Relaxed structures: Zn2VFe3O8

In Zn2VFe3O8, one O atom in 16 (next to 3 Fe and 1 Zn) was replaced by N, F or S. All runs used one cell of 28 atoms, in which the atoms and the lattice relaxed.

Zn2VFe3O8 (R-3m), spin-polarized, relaxed in PBEsol (doubtful):
{"group": "R-3m", "cell": {"a": 5.92, "c": 14.461}, "sites": [["Fe", "9d", 0, 0.5, 0.5], ["O", "6c", 0, 0, 0.2374], ["O", "18h", 0.0296, 0.5148, 0.7463], ["V", "3a", 0, 0, 0], ["Zn", "6c", 0, 0, 0.3711]]}

Zn2VFe3O8 (R-3m), spin-polarized, relaxed in r2SCAN:
{"group": "R-3m", "cell": {"a": 5.939, "c": 14.575}, "sites": [["Fe", "9d", 0, 0.5, 0.5], ["O", "6c", 0, 0, 0.238], ["O", "18h", 0.0299, 0.515, 0.748], ["V", "3a", 0, 0, 0], ["Zn", "6c", 0, 0, 0.3714]]}

N substituting for O (next to 3 Fe and 1 Zn) in Zn2VFe3O8 (R-3m), 1 in 16, spin-polarized, relaxed in PBEsol (doubtful):
28
Lattice="-5.8073 0 0 2.9037 -5.0293 0 2.9037 -1.6764 9.5244" pbc="T T T"
Zn -2.904 -1.676 0.646
O -2.904 -3.549 1.23
O -4.525 -0.74 1.23
O -1.282 -0.74 1.23
O 0 -3.353 1.504
Fe -1.53 -4.236 2.401
Fe 1.53 -4.236 2.401
Fe 0 -1.586 2.401
N 2.904 -5.029 3.378
O 0 -4.873 3.456
O -1.317 -2.593 3.456
O 1.317 -2.593 3.456
Zn -2.904 -1.676 4.155
V 0 -3.353 4.755
Zn 2.904 -5.029 5.287
O -1.299 -4.103 5.847
O 1.299 -4.103 5.847
O 0 -1.853 5.847
O -2.904 -1.676 6.096
Fe 0 -5.062 7.203
Fe -1.48 -2.498 7.203
Fe 1.48 -2.498 7.203
O 0 -3.353 8.206
O 1.402 -5.896 8.389
O 4.405 -5.896 8.389
O 2.904 -3.295 8.389
Zn 2.904 -5.029 9.16
V -2.904 -1.676 9.341

N substituting for O (next to 3 Fe and 1 Zn) in Zn2VFe3O8 (R-3m), 1 in 16, spin-polarized, relaxed in r2SCAN (doubtful):
28
Lattice="-5.9302 0 0 2.9651 -5.1357 0 2.9651 -1.7119 9.7691" pbc="T T T"
V 0 0 0.002
Zn -2.965 -1.712 0.544
O -2.965 -3.575 1.167
O -4.579 -0.78 1.167
O -1.351 -0.78 1.167
O 0 -3.424 1.427
Fe -1.507 -4.294 2.465
Fe 1.507 -4.294 2.465
Fe 0 -1.684 2.465
N 2.965 -5.136 3.457
O 0 -4.975 3.698
O -1.343 -2.648 3.698
O 1.343 -2.648 3.698
Zn -2.965 -1.712 4.329
V 0 -3.424 4.884
Zn 2.965 -5.136 5.38
O -1.351 -4.203 6.103
O 1.35 -4.203 6.103
O 0 -1.864 6.103
O -2.965 -1.712 6.282
Fe 0 -5.134 7.324
Fe -1.481 -2.569 7.324
Fe 1.481 -2.569 7.324
O 0 -3.424 8.371
O 1.352 -6.067 8.567
O 4.579 -6.067 8.567
O 2.965 -3.272 8.567
Zn 2.965 -5.136 9.239

F substituting for O (next to 3 Fe and 1 Zn) in Zn2VFe3O8 (R-3m), 1 in 16, spin-polarized, relaxed in PBEsol (doubtful):
28
Lattice="-5.9314 -0.0011 -0.0003 2.9647 -5.1351 0 2.9659 -1.711 9.661" pbc="T T T"
V 2.947 -5.131 0.005
Zn -2.981 -1.707 0.588
O -2.981 -3.594 1.209
O -4.615 -0.764 1.209
O -1.345 -0.762 1.207
O -0.018 -3.42 1.256
Fe -1.406 -4.221 2.395
Fe 1.374 -4.216 2.396
Fe -0.012 -1.816 2.396
F 2.95 -5.13 3.553
O -0.016 -4.981 3.669
O -1.369 -2.637 3.669
O 1.341 -2.635 3.673
Zn -2.979 -1.706 4.283
V -0.015 -3.418 4.899
Zn 2.951 -5.129 5.566
O -1.389 -4.211 6.012
O 1.358 -4.212 6.011
O -0.017 -1.832 6.011
O -2.982 -1.708 6.234
Fe -0.016 -5.111 7.231
Fe -1.481 -2.572 7.231
Fe 1.45 -2.572 7.229
O -0.015 -3.418 8.29
O 1.307 -6.078 8.527
O 4.591 -6.076 8.527
O 2.95 -3.235 8.527
Zn 2.948 -5.131 9.016

S substituting for O (next to 3 Fe and 1 Zn) in Zn2VFe3O8 (R-3m), 1 in 16, spin-polarized, relaxed in PBEsol:
28
Lattice="-5.8814 0 0 2.9407 -5.0935 0 2.9407 -1.6978 9.9881" pbc="T T T"
V 2.941 -5.093 0.07
Zn -2.941 -1.698 0.503
O -2.941 -3.562 1.152
O 0 -3.396 1.224
O -4.555 -0.766 1.152
O -1.326 -0.766 1.152
Fe -1.293 -4.142 2.436
Fe 1.293 -4.142 2.436
Fe 0 -1.902 2.436
S 2.941 -5.093 3.576
O 0 -4.923 3.826
O -1.323 -2.632 3.826
O 1.323 -2.632 3.826
Zn -2.941 -1.698 4.485
V 0 -3.396 5.013
Zn 2.941 -5.093 5.815
O -1.312 -4.153 6.261
O 1.312 -4.153 6.261
O 0 -1.881 6.261
O -2.941 -1.698 6.44
Fe 0 -5.103 7.519
Fe -1.479 -2.542 7.519
Fe 1.479 -2.542 7.519
O 0 -3.396 8.553
O 1.318 -6.031 8.763
O 4.564 -6.031 8.763
O 2.941 -3.219 8.763
Zn 2.941 -5.093 9.289

S substituting for O (next to 3 Fe and 1 Zn) in Zn2VFe3O8 (R-3m), 1 in 16, spin-polarized, relaxed in r2SCAN:
28
Lattice="-5.9866 0 0 2.9933 -5.1846 0 2.9933 -1.7282 9.9124" pbc="T T T"
Zn -2.993 -1.728 0.528
O -2.993 -3.616 1.136
O -4.628 -0.784 1.136
O -1.358 -0.784 1.136
O 0 -3.456 1.316
Fe -1.448 -4.292 2.378
Fe 1.448 -4.292 2.378
Fe 0 -1.785 2.378
O 0 -5.005 3.727
O -1.341 -2.682 3.727
O 1.341 -2.682 3.727
S 2.993 -5.185 3.756
Zn -2.993 -1.728 4.391
V 0 -3.456 4.901
Zn 2.993 -5.185 5.966
O -1.331 -4.225 6.249
O 1.331 -4.225 6.249
O 0 -1.919 6.249
O -2.993 -1.728 6.372
Fe 0 -5.179 7.443
Fe -1.491 -2.595 7.443
Fe 1.491 -2.595 7.443
O 0 -3.456 8.505
O 1.36 -6.128 8.672
O 4.627 -6.128 8.672
O 2.993 -3.298 8.672
Zn 2.993 -5.185 9.286
V -2.993 -1.728 9.893
